Relaxed structures from a DFT study of interstitial Li at the inversion domain boundary of the type IDB* on (10-10) in GaN (P63mc)

They can include metastable forms and reference structures, such as a clean host or a free molecule. Learned potentials proposed many of the starting structures, and made any amorphous part.

A guest at one site (Ga144LiN144, charge +1), relaxed in r2SCAN:
289
Lattice="9.551 0 0 0 10.3685 0 0 0 33.1744" pbc="T T T"
N 0 3.193 0.877
N 3.184 3.193 0.877
N 6.368 3.193 0.877
Ga 0 5.146 0.877
Ga 3.184 5.146 0.877
Ga 6.368 5.146 0.877
N 0 8.378 0.877
N 3.184 8.378 0.877
N 6.368 8.378 0.877
Ga 0 10.33 0.877
Ga 3.184 10.33 0.877
Ga 6.368 10.33 0.877
N 1.592 0.601 1.795
N 4.776 0.601 1.794
N 7.959 0.601 1.794
Ga 1.592 2.553 1.791
Ga 4.776 2.553 1.791
Ga 7.959 2.553 1.791
N 1.592 5.785 1.795
N 4.776 5.785 1.795
N 7.959 5.785 1.795
Ga 1.592 7.738 1.791
Ga 4.776 7.737 1.791
Ga 7.959 7.737 1.791
N 1.592 3.193 3.633
N 4.776 3.193 3.633
N 7.959 3.193 3.633
Ga 1.592 5.147 3.631
Ga 4.776 5.147 3.631
Ga 7.959 5.147 3.631
N 1.592 8.377 3.633
N 4.776 8.377 3.632
N 7.959 8.377 3.632
Ga 1.592 10.331 3.631
Ga 4.776 10.331 3.63
Ga 7.959 10.331 3.63
N 6.368 0.599 4.549
Ga 0 2.548 4.537
Ga 3.184 2.548 4.537
Ga 6.368 2.548 4.537
Ga 0 7.732 4.537
Ga 3.184 7.732 4.537
Ga 6.368 7.732 4.537
N 0 0.599 4.55
N 3.184 0.599 4.55
N 0 5.783 4.551
N 3.184 5.783 4.551
N 6.368 5.783 4.551
N 0.001 3.2 6.384
N 3.183 3.2 6.384
N 6.368 3.2 6.385
Ga 0 5.144 6.391
Ga 3.184 5.144 6.391
Ga 6.368 5.144 6.391
N 0 8.383 6.384
N 3.184 8.383 6.384
N 6.368 8.384 6.384
Ga 0 10.327 6.39
Ga 3.184 10.327 6.39
Ga 6.368 10.328 6.388
N 1.592 0.587 7.277
N 4.777 0.588 7.276
N 7.958 0.588 7.276
Ga 1.592 2.568 7.262
Ga 4.775 2.569 7.261
Ga 7.96 2.569 7.261
N 1.592 5.771 7.28
N 4.775 5.771 7.279
N 7.96 5.771 7.279
Ga 1.592 7.752 7.262
Ga 4.776 7.751 7.261
Ga 7.959 7.751 7.261
Ga 1.592 0.651 9.212
Ga 4.779 0.652 9.211
Ga 7.956 0.652 9.211
N 1.592 2.632 9.219
N 4.774 2.634 9.217
N 7.961 2.634 9.217
Ga 1.592 5.837 9.217
Ga 4.776 5.837 9.216
Ga 7.959 5.837 9.216
N 1.592 7.818 9.217
N 4.777 7.818 9.216
N 7.958 7.818 9.216
N 3.187 0.023 10.104
N 6.368 0.025 10.114
N 9.548 0.023 10.104
Ga 0.002 3.265 10.088
Ga 3.182 3.265 10.088
Ga 6.368 3.265 10.081
N 0.001 5.208 10.114
N 3.183 5.208 10.114
N 6.368 5.209 10.113
Ga 3.186 8.446 10.084
Ga 6.368 8.448 10.087
Ga 9.549 8.446 10.084
Ga 3.197 0.682 11.924
Ga 6.368 0.68 11.943
Ga 9.538 0.682 11.924
N 6.368 2.629 11.938
Ga 3.186 5.86 11.943
Ga 6.368 5.869 11.94
Ga 9.549 5.86 11.943
N 3.189 7.809 11.943
N 6.368 7.818 11.947
N 9.546 7.809 11.943
N 0.003 2.63 11.954
N 3.181 2.63 11.954
N 1.592 0.019 12.814
Ga 4.783 3.274 12.841
Ga 7.952 3.274 12.841
Ga 1.592 8.43 12.835
N 4.773 0.042 12.869
N 7.962 0.042 12.869
Ga 1.592 3.266 12.863
N 1.592 5.219 12.874
N 4.778 5.226 12.867
N 7.957 5.226 12.867
Ga 4.776 8.455 12.852
Ga 7.959 8.455 12.852
Ga 1.592 0.61 14.605
Ga 4.777 0.683 14.698
Ga 7.958 0.683 14.698
N 1.592 2.618 14.74
N 4.79 2.637 14.691
N 7.945 2.637 14.691
Ga 1.592 5.882 14.695
Ga 4.786 5.885 14.692
Ga 7.949 5.885 14.692
N 1.592 7.834 14.701
N 4.776 7.833 14.705
N 7.959 7.833 14.705
N 6.368 0.048 15.63
N 0.013 0.061 15.634
N 3.171 0.061 15.634
Ga 3.246 3.333 15.584
Ga 6.368 3.281 15.619
Ga 9.489 3.333 15.584
N 6.368 5.231 15.622
N 3.189 5.255 15.623
N 9.546 5.255 15.623
Ga 3.185 8.458 15.622
Ga 6.368 8.461 15.626
Ga 9.55 8.458 15.622
Li 1.592 1.893 16.542
N 0.029 2.617 17.446
N 3.155 2.617 17.446
Ga 3.262 0.608 17.516
Ga 9.473 0.608 17.516
Ga 6.368 0.682 17.464
N 6.368 2.633 17.459
Ga 3.188 5.879 17.47
Ga 6.368 5.852 17.464
Ga 9.547 5.879 17.47
N 3.186 7.832 17.466
N 6.368 7.805 17.461
N 9.549 7.832 17.466
N 4.813 0.018 18.414
N 7.922 0.018 18.414
N 1.592 0.058 18.372
Ga 4.77 3.268 18.385
Ga 7.965 3.268 18.385
N 4.77 5.218 18.381
N 7.965 5.218 18.381
N 1.592 5.253 18.391
Ga 4.789 8.429 18.4
Ga 7.946 8.429 18.4
Ga 1.592 8.456 18.392
Ga 1.592 3.33 18.465
Ga 1.592 0.678 20.239
N 1.592 2.633 20.246
N 4.771 2.627 20.216
N 7.964 2.627 20.216
Ga 1.592 5.876 20.249
Ga 4.776 5.852 20.237
Ga 7.959 5.852 20.237
N 1.592 7.825 20.225
N 4.777 7.806 20.23
N 7.958 7.806 20.23
Ga 4.783 0.674 20.259
Ga 7.952 0.674 20.259
N 0.001 0.038 21.143
N 3.183 0.038 21.143
Ga 6.367 3.27 21.141
N 0.001 5.222 21.145
N 3.183 5.222 21.145
N 6.367 5.216 21.142
Ga 3.186 8.456 21.149
Ga 9.549 8.456 21.149
N 6.367 0.032 21.159
Ga 3.191 3.275 21.159
Ga 9.544 3.275 21.159
Ga 6.367 8.449 21.153
Ga 0.001 0.671 23.006
Ga 3.183 0.671 23.006
Ga 6.367 0.671 23.014
N 3.185 2.615 22.982
N 6.367 2.616 22.972
N 9.55 2.615 22.982
Ga -0.001 5.857 23.005
Ga 3.185 5.857 23.005
Ga 6.367 5.853 23.002
N 0 7.801 22.978
N 3.184 7.801 22.978
N 6.367 7.797 22.981
N 1.592 0.041 23.874
N 4.774 0.041 23.876
N 7.961 0.041 23.876
Ga 1.592 3.246 23.876
Ga 4.778 3.245 23.876
Ga 7.957 3.245 23.876
N 1.592 5.226 23.873
N 4.776 5.225 23.873
N 7.959 5.225 23.873
Ga 1.592 8.429 23.875
Ga 4.776 8.428 23.876
Ga 7.959 8.428 23.876
N 1.592 3.178 25.812
N 4.776 3.178 25.812
N 7.958 3.178 25.812
Ga 1.592 5.16 25.829
Ga 4.776 5.159 25.828
Ga 7.959 5.159 25.828
N 1.592 8.362 25.812
N 4.776 8.362 25.813
N 7.959 8.362 25.813
Ga 1.592 10.343 25.829
Ga 4.775 10.342 25.831
Ga 7.96 10.342 25.831
N 0.001 0.607 26.707
N 3.183 0.607 26.707
N 6.367 0.606 26.707
Ga 0 2.551 26.699
Ga 3.184 2.551 26.699
Ga 6.367 2.55 26.7
N 0 5.791 26.706
N 3.184 5.791 26.706
N 6.367 5.79 26.706
Ga 0 7.735 26.7
Ga 3.184 7.735 26.7
Ga 6.367 7.734 26.7
N 0 3.19 28.539
N 3.184 3.19 28.539
N 6.367 3.19 28.54
N 0 8.375 28.54
N 3.184 8.375 28.54
N 6.367 8.374 28.54
Ga 0 5.14 28.553
Ga 3.184 5.14 28.553
Ga 6.367 5.14 28.553
Ga 0 10.324 28.554
Ga 3.184 10.324 28.554
Ga 6.367 10.324 28.554
N 1.592 0.6 29.458
N 4.776 0.6 29.458
N 7.959 0.6 29.458
Ga 1.592 2.554 29.46
Ga 4.776 2.554 29.46
Ga 7.959 2.554 29.46
N 1.592 5.784 29.458
N 4.776 5.784 29.458
N 7.959 5.784 29.458
Ga 1.592 7.738 29.46
Ga 4.776 7.738 29.46
Ga 7.959 7.738 29.46
N 1.592 3.193 31.296
N 4.776 3.193 31.296
N 7.959 3.193 31.296
Ga 1.592 5.145 31.299
Ga 4.776 5.145 31.3
Ga 7.959 5.145 31.3
N 1.592 8.377 31.296
N 4.776 8.377 31.296
N 7.959 8.377 31.296
Ga 1.592 10.329 31.3
Ga 4.776 10.329 31.3
Ga 7.959 10.329 31.3
N 0 0.601 32.214
N 3.184 0.601 32.214
N 6.367 0.601 32.214
Ga 0 2.554 32.214
Ga 3.184 2.554 32.214
Ga 6.368 2.554 32.214
N 0 5.785 32.214
N 3.184 5.785 32.214
N 6.368 5.785 32.214
Ga 0 7.738 32.214
Ga 3.184 7.738 32.214
Ga 6.367 7.738 32.214

A guest at one site (Ga144LiN144, charge +1), relaxed in r2SCAN:
289
Lattice="9.551 0 0 0 10.3685 0 0 0 33.1744" pbc="T T T"
N 0 3.205 0.869
N 3.187 3.205 0.868
N 6.365 3.205 0.868
Ga 0 5.158 0.862
Ga 3.185 5.158 0.862
Ga 6.366 5.158 0.862
N 0 8.39 0.871
N 3.184 8.388 0.871
N 6.368 8.388 0.871
Ga 0 10.343 0.855
Ga 3.19 10.341 0.854
Ga 6.362 10.341 0.854
N 1.598 0.614 1.772
N 4.776 0.61 1.794
N 7.954 0.614 1.772
Ga 1.595 2.568 1.77
Ga 4.776 2.564 1.779
Ga 7.956 2.568 1.77
N 1.592 5.797 1.79
N 4.776 5.795 1.793
N 7.959 5.797 1.79
Ga 1.591 7.748 1.775
Ga 4.776 7.747 1.775
Ga 7.96 7.748 1.775
N 1.6 3.211 3.619
N 4.776 3.198 3.63
N 7.952 3.211 3.619
Ga 1.596 5.164 3.62
Ga 4.776 5.152 3.621
Ga 7.955 5.164 3.62
N 1.591 8.387 3.631
N 4.776 8.387 3.623
N 7.96 8.387 3.631
Ga 1.613 10.339 3.589
Ga 4.776 10.341 3.627
Ga 7.938 10.339 3.589
N 0 0.639 4.46
Ga 0 2.591 4.5
Ga 3.183 2.555 4.53
Ga 6.368 2.555 4.53
Ga 0 7.746 4.532
Ga 3.19 7.738 4.523
Ga 6.361 7.738 4.523
N 3.178 0.604 4.557
N 6.373 0.604 4.557
N 0 5.796 4.556
N 3.185 5.789 4.553
N 6.366 5.789 4.553
Ga 0.001 0.049 6.238
N 0 3.19 6.372
N 3.179 3.192 6.384
N 6.372 3.191 6.384
Ga 0 5.136 6.387
Ga 3.191 5.136 6.39
Ga 6.36 5.136 6.389
N 0 8.429 6.407
N 3.192 8.386 6.373
N 6.359 8.386 6.373
Ga 3.179 10.331 6.4
Ga 6.373 10.331 6.401
Ga 1.624 7.711 7.225
Ga 7.927 7.709 7.223
N 1.556 0.561 7.297
N 4.776 0.588 7.286
N 7.997 0.561 7.298
Ga 1.588 2.568 7.268
Ga 4.776 2.571 7.269
Ga 7.963 2.568 7.268
N 1.592 5.762 7.282
N 4.776 5.772 7.282
N 7.959 5.761 7.282
Ga 4.775 7.753 7.266
Li 9.544 9.395 8.249
Ga 4.775 0.67 9.233
N 1.592 2.661 9.216
N 4.776 2.651 9.216
N 7.959 2.662 9.216
Ga 1.588 5.855 9.23
Ga 4.776 5.852 9.229
Ga 7.963 5.855 9.23
N 4.776 7.835 9.213
N 1.555 7.862 9.201
N 7.997 7.863 9.2
Ga 1.624 0.712 9.273
Ga 7.927 0.714 9.275
N 3.192 0.037 10.125
N 6.359 0.037 10.125
Ga 0 3.287 10.111
Ga 3.191 3.287 10.109
Ga 6.36 3.287 10.109
N 0 5.233 10.127
N 3.179 5.231 10.114
N 6.372 5.232 10.114
Ga 3.179 8.46 10.098
Ga 6.373 8.46 10.097
N 0 10.363 10.091
Ga 0.001 8.374 10.26
N 0 2.627 11.942
N 3.185 2.634 11.945
N 6.366 2.634 11.945
N 3.178 7.819 11.942
N 6.374 7.819 11.941
Ga 0 0.677 11.966
Ga 3.19 0.685 11.975
Ga 6.361 0.685 11.976
Ga 0 5.832 11.998
Ga 3.183 5.868 11.968
Ga 6.368 5.868 11.968
N 0 7.784 12.038
N 1.591 0.036 12.867
N 4.776 0.035 12.875
N 7.96 0.036 12.867
Ga 1.596 3.259 12.879
Ga 4.776 3.271 12.877
Ga 7.955 3.259 12.879
N 1.6 5.212 12.879
N 4.776 5.225 12.868
N 7.952 5.212 12.879
Ga 4.776 8.45 12.871
Ga 1.613 8.452 12.909
Ga 7.938 8.452 12.909
Ga 1.591 0.675 14.723
Ga 4.776 0.676 14.723
Ga 7.96 0.675 14.723
N 1.592 2.625 14.708
N 4.776 2.628 14.706
N 7.959 2.625 14.708
Ga 1.595 5.855 14.728
Ga 4.776 5.859 14.72
Ga 7.956 5.855 14.728
N 1.598 7.809 14.726
N 4.776 7.812 14.704
N 7.954 7.809 14.726
N 0 0.032 15.627
N 3.184 0.034 15.628
N 6.368 0.034 15.628
Ga 0 3.265 15.636
Ga 3.185 3.265 15.636
Ga 6.366 3.265 15.636
N 0 5.218 15.629
N 3.187 5.217 15.63
N 6.365 5.217 15.63
Ga 0 8.448 15.644
Ga 3.19 8.45 15.644
Ga 6.361 8.45 15.644
Ga 0 0.673 17.475
Ga 3.184 0.674 17.475
Ga 6.368 0.674 17.475
N 0 2.626 17.465
N 3.184 2.626 17.465
N 6.367 2.626 17.465
Ga 0 5.857 17.477
Ga 3.185 5.857 17.477
Ga 6.366 5.857 17.477
N 0 7.81 17.47
N 3.186 7.81 17.471
N 6.365 7.81 17.471
N 1.592 0.034 18.384
N 4.776 0.035 18.384
N 7.959 0.034 18.384
Ga 1.592 3.266 18.389
Ga 4.776 3.266 18.39
Ga 7.959 3.266 18.389
N 1.592 5.218 18.384
N 4.776 5.218 18.386
N 7.959 5.218 18.384
Ga 1.593 8.45 18.392
Ga 4.776 8.451 18.395
Ga 7.959 8.45 18.392
Ga 1.592 0.673 20.229
Ga 4.776 0.673 20.23
Ga 7.959 0.673 20.229
N 1.592 2.627 20.221
N 4.776 2.627 20.222
N 7.959 2.627 20.221
Ga 1.592 5.857 20.23
Ga 4.776 5.857 20.231
Ga 7.959 5.857 20.23
N 1.592 7.811 20.224
N 4.776 7.811 20.226
N 7.959 7.811 20.224
N 0 0.036 21.139
N 3.184 0.037 21.14
N 6.368 0.037 21.14
Ga 0 3.271 21.136
Ga 3.184 3.271 21.136
Ga 6.368 3.271 21.136
N 0 5.221 21.14
N 3.184 5.221 21.141
N 6.368 5.221 21.141
Ga 0 8.456 21.137
Ga 3.184 8.456 21.138
Ga 6.368 8.456 21.138
Ga 0 0.677 22.989
Ga 3.184 0.677 22.989
Ga 6.368 0.677 22.989
N 0 2.621 22.973
N 3.184 2.621 22.973
N 6.368 2.621 22.973
Ga 0 5.861 22.989
Ga 3.184 5.861 22.99
Ga 6.368 5.861 22.99
N 0 7.805 22.974
N 3.184 7.805 22.975
N 6.368 7.805 22.975
N 1.592 0.049 23.866
N 4.776 0.048 23.866
N 7.96 0.049 23.866
Ga 1.592 3.252 23.86
Ga 4.776 3.252 23.86
Ga 7.96 3.252 23.86
N 1.592 5.233 23.867
N 4.776 5.233 23.867
N 7.96 5.233 23.867
Ga 1.592 8.436 23.861
Ga 4.776 8.436 23.861
Ga 7.96 8.436 23.861
N 1.592 3.189 25.806
N 4.776 3.189 25.806
N 7.96 3.189 25.806
Ga 1.592 5.17 25.813
Ga 4.776 5.17 25.813
Ga 7.96 5.17 25.813
N 1.592 8.374 25.806
N 4.776 8.374 25.806
N 7.96 8.374 25.806
Ga 1.592 10.355 25.812
Ga 4.776 10.355 25.812
Ga 7.96 10.355 25.812
N 0 0.617 26.699
N 3.184 0.617 26.698
N 6.368 0.617 26.698
Ga 0 2.561 26.684
Ga 3.184 2.561 26.683
Ga 6.368 2.561 26.683
N 0 5.801 26.7
N 3.184 5.801 26.699
N 6.368 5.801 26.699
Ga 0 7.746 26.684
Ga 3.184 7.746 26.684
Ga 6.368 7.746 26.684
N 0 3.202 28.533
N 3.184 3.202 28.532
N 6.368 3.202 28.532
Ga 0 5.151 28.537
Ga 3.184 5.151 28.537
Ga 6.368 5.151 28.537
N 0 8.386 28.533
N 3.184 8.386 28.533
N 6.368 8.386 28.533
Ga 0 10.335 28.536
Ga 3.184 10.335 28.535
Ga 6.368 10.335 28.535
N 1.592 0.611 29.449
N 4.776 0.611 29.447
N 7.959 0.611 29.449
Ga 1.592 2.565 29.443
Ga 4.776 2.565 29.442
Ga 7.959 2.565 29.443
Ga 1.592 7.749 29.444
Ga 4.776 7.749 29.443
Ga 7.959 7.749 29.444
N 1.592 5.795 29.451
N 4.776 5.795 29.451
N 7.959 5.795 29.451
N 1.592 3.204 31.288
N 4.776 3.205 31.286
N 7.959 3.204 31.288
Ga 1.592 5.156 31.284
Ga 4.776 5.157 31.283
Ga 7.959 5.156 31.284
N 1.592 8.388 31.289
N 4.776 8.388 31.289
N 7.959 8.388 31.289
Ga 1.593 10.341 31.281
Ga 4.776 10.34 31.277
Ga 7.959 10.341 31.281
N 0 0.613 32.202
N 3.186 0.613 32.202
N 6.365 0.613 32.202
Ga 0 2.566 32.196
Ga 3.185 2.566 32.196
Ga 6.366 2.566 32.196
N 0 5.797 32.208
N 3.184 5.796 32.208
N 6.367 5.796 32.208
Ga 0 7.749 32.198
Ga 3.184 7.749 32.197
Ga 6.368 7.749 32.197

A guest at one site (Ga144LiN144, charge +1), relaxed in r2SCAN:
289
Lattice="9.551 0 0 0 10.3685 0 0 0 33.1744" pbc="T T T"
N 0 3.201 0.869
N 3.18 3.202 0.867
N 6.372 3.202 0.867
Ga 0 5.154 0.859
Ga 3.183 5.155 0.858
Ga 6.369 5.155 0.858
N 0 8.385 0.87
N 3.183 8.386 0.869
N 6.368 8.386 0.869
Ga 0 10.337 0.859
Ga 3.184 10.338 0.859
Ga 6.367 10.338 0.859
N 1.592 0.609 1.787
N 4.776 0.609 1.789
N 7.959 0.609 1.787
Ga 1.589 2.562 1.776
Ga 4.776 2.561 1.761
Ga 7.962 2.562 1.776
N 1.591 5.792 1.789
N 4.776 5.796 1.781
N 7.96 5.792 1.789
Ga 1.592 7.744 1.776
Ga 4.776 7.748 1.775
Ga 7.959 7.744 1.776
N 1.588 3.199 3.632
N 4.776 3.206 3.605
N 7.964 3.199 3.632
Ga 1.592 5.155 3.618
Ga 4.776 5.162 3.608
Ga 7.96 5.155 3.618
N 1.589 8.384 3.627
N 4.776 8.389 3.626
N 7.962 8.384 3.627
Ga 1.594 10.336 3.611
Ga 4.776 10.339 3.619
Ga 7.957 10.336 3.611
N 0 0.604 4.54
N 3.181 0.609 4.549
N 6.37 0.609 4.549
Ga 0 2.553 4.541
Ga 3.193 2.557 4.499
Ga 6.358 2.557 4.499
N 3.185 5.8 4.536
N 6.366 5.8 4.536
Ga 0 7.728 4.525
Ga 3.184 7.749 4.526
Ga 6.367 7.749 4.526
N 0 5.778 4.553
N 3.231 3.236 6.341
N 6.321 3.236 6.341
Ga 0 10.298 6.344
N 0 3.179 6.423
Ga 0 5.146 6.395
Ga 3.197 5.184 6.372
Ga 6.355 5.184 6.372
N 0 8.375 6.381
N 3.18 8.398 6.383
N 6.371 8.398 6.383
Ga 3.178 10.338 6.385
Ga 6.374 10.338 6.385
Ga 1.698 2.64 7.223
Ga 7.853 2.64 7.223
N 1.572 0.622 7.294
N 4.776 0.596 7.279
N 7.979 0.622 7.294
Ga 4.776 2.576 7.266
N 1.596 5.767 7.277
N 4.776 5.792 7.273
N 7.955 5.767 7.277
Ga 1.596 7.752 7.267
Ga 4.776 7.771 7.272
Ga 7.955 7.752 7.267
Li 0 1.614 8.246
Ga 4.776 0.654 9.225
N 1.572 2.607 9.197
N 4.776 2.633 9.213
N 7.979 2.607 9.197
Ga 1.596 5.846 9.225
Ga 4.776 5.827 9.22
Ga 7.955 5.846 9.225
N 1.596 7.83 9.214
N 4.776 7.805 9.218
N 7.955 7.83 9.214
Ga 1.698 0.589 9.269
Ga 7.853 0.589 9.269
N 0 0.05 10.069
Ga 0 3.3 10.147
Ga 3.178 3.259 10.106
Ga 6.374 3.259 10.106
N 0 5.223 10.111
N 3.18 5.2 10.108
N 6.371 5.2 10.108
Ga 3.197 8.413 10.12
Ga 6.355 8.413 10.12
Ga 0 8.452 10.097
N 3.231 10.362 10.15
N 6.32 10.362 10.15
N 3.181 2.62 11.942
N 6.37 2.62 11.942
N 0 7.819 11.938
Ga 0 0.676 11.951
Ga 3.193 0.672 11.992
Ga 6.358 0.672 11.992
N 0 2.626 11.952
Ga 3.184 5.849 11.965
Ga 6.367 5.849 11.965
Ga 0 5.87 11.967
N 3.185 7.798 11.956
N 6.366 7.798 11.956
N 1.587 0.03 12.859
N 4.776 0.023 12.887
N 7.964 0.03 12.859
Ga 1.594 3.262 12.88
Ga 4.776 3.258 12.873
Ga 7.957 3.262 12.88
N 1.589 5.214 12.865
N 4.776 5.208 12.866
N 7.962 5.214 12.865
Ga 1.592 8.443 12.874
Ga 4.776 8.435 12.883
Ga 7.96 8.443 12.874
Ga 1.589 0.667 14.716
Ga 4.776 0.668 14.731
Ga 7.962 0.667 14.716
N 1.592 2.62 14.704
N 4.776 2.62 14.702
N 7.959 2.62 14.704
Ga 4.776 5.85 14.717
Ga 1.592 5.853 14.716
Ga 7.959 5.853 14.716
N 1.591 7.806 14.703
N 4.776 7.802 14.71
N 7.96 7.806 14.703
N 0 0.028 15.623
N 3.18 0.027 15.625
N 6.371 0.027 15.625
Ga 0 3.26 15.632
Ga 3.184 3.26 15.632
Ga 6.367 3.26 15.632
N 0 5.213 15.622
N 3.183 5.212 15.622
N 6.368 5.212 15.622
Ga 0 8.443 15.632
Ga 3.183 8.442 15.633
Ga 6.369 8.442 15.633
Ga 0 0.668 17.47
Ga 3.182 0.667 17.472
Ga 6.369 0.667 17.472
N 0 2.621 17.461
N 3.184 2.62 17.461
N 6.367 2.62 17.461
Ga 0 5.852 17.47
Ga 3.184 5.852 17.47
Ga 6.368 5.852 17.47
N 0 7.805 17.461
N 3.183 7.805 17.462
N 6.368 7.805 17.462
N 1.591 0.029 18.38
N 4.776 0.029 18.378
N 7.96 0.029 18.38
Ga 1.592 3.261 18.385
Ga 4.776 3.261 18.385
Ga 7.959 3.261 18.385
N 1.592 5.213 18.379
N 4.776 5.213 18.379
N 7.959 5.213 18.379
Ga 1.592 8.445 18.386
Ga 4.776 8.445 18.385
Ga 7.96 8.445 18.386
Ga 1.592 0.668 20.226
Ga 4.776 0.668 20.225
Ga 7.96 0.668 20.226
N 1.592 2.622 20.217
N 4.776 2.622 20.217
N 7.959 2.622 20.217
Ga 1.592 5.852 20.225
Ga 4.776 5.852 20.224
Ga 7.959 5.852 20.225
N 1.592 7.806 20.218
N 4.776 7.806 20.217
N 7.959 7.806 20.218
N 0 0.032 21.137
N 3.184 0.032 21.136
N 6.367 0.032 21.136
Ga 0 3.267 21.132
Ga 3.184 3.267 21.132
Ga 6.367 3.267 21.132
N 0 5.216 21.136
N 3.184 5.216 21.135
N 6.367 5.216 21.135
Ga 0 8.451 21.133
Ga 3.184 8.451 21.132
Ga 6.367 8.451 21.132
Ga 0 0.672 22.986
Ga 3.184 0.672 22.985
Ga 6.367 0.672 22.985
N 0 2.616 22.97
N 3.184 2.616 22.969
N 6.367 2.616 22.969
Ga 0 5.856 22.985
Ga 3.184 5.856 22.985
Ga 6.367 5.856 22.985
N 0 7.8 22.97
N 3.184 7.8 22.97
N 6.367 7.8 22.97
N 1.592 0.044 23.864
N 4.776 0.044 23.863
N 7.959 0.044 23.864
Ga 1.592 3.248 23.857
Ga 4.776 3.248 23.857
Ga 7.959 3.248 23.857
N 1.592 5.228 23.863
N 4.776 5.228 23.863
N 7.959 5.228 23.863
Ga 1.592 8.432 23.857
Ga 4.776 8.432 23.857
Ga 7.959 8.432 23.857
N 1.592 3.185 25.802
N 4.776 3.185 25.803
N 7.959 3.185 25.802
Ga 1.592 5.166 25.809
Ga 4.776 5.166 25.809
Ga 7.959 5.166 25.809
N 1.592 8.369 25.803
N 4.776 8.369 25.803
N 7.959 8.369 25.803
Ga 1.592 10.35 25.809
Ga 4.776 10.35 25.809
Ga 7.959 10.35 25.809
N 0 0.613 26.696
N 3.184 0.613 26.697
N 6.367 0.613 26.697
Ga 0 2.557 26.68
Ga 3.184 2.557 26.681
Ga 6.367 2.557 26.681
N 0 5.797 26.696
N 3.184 5.797 26.696
N 6.367 5.797 26.696
Ga 0 7.741 26.681
Ga 3.184 7.741 26.681
Ga 6.367 7.741 26.681
N 0 3.197 28.53
N 3.184 3.197 28.53
N 6.367 3.197 28.53
Ga 0 5.147 28.533
Ga 3.184 5.147 28.534
Ga 6.367 5.147 28.534
N 0 8.382 28.53
N 3.184 8.382 28.531
N 6.367 8.382 28.531
Ga 0 10.331 28.534
Ga 3.184 10.331 28.534
Ga 6.367 10.331 28.534
N 1.592 0.607 29.449
N 4.776 0.607 29.449
N 7.959 0.607 29.449
Ga 1.592 2.561 29.44
Ga 4.776 2.561 29.441
Ga 7.96 2.561 29.44
N 1.592 5.792 29.448
N 4.776 5.791 29.449
N 7.96 5.792 29.448
Ga 1.592 7.745 29.441
Ga 4.776 7.745 29.442
Ga 7.959 7.745 29.441
N 1.591 3.2 31.286
N 4.776 3.2 31.288
N 7.96 3.2 31.286
Ga 1.592 5.153 31.28
Ga 4.776 5.153 31.281
Ga 7.96 5.153 31.28
N 1.592 8.384 31.287
N 4.776 8.384 31.288
N 7.96 8.384 31.287
Ga 1.592 10.337 31.281
Ga 4.776 10.337 31.281
Ga 7.959 10.337 31.281
N 0 0.608 32.205
N 3.184 0.609 32.205
N 6.368 0.609 32.205
Ga 0 2.561 32.196
Ga 3.182 2.562 32.194
Ga 6.369 2.562 32.194
N 0 5.793 32.205
N 3.183 5.793 32.204
N 6.368 5.793 32.204
Ga 0 7.746 32.196
Ga 3.184 7.746 32.196
Ga 6.368 7.746 32.196
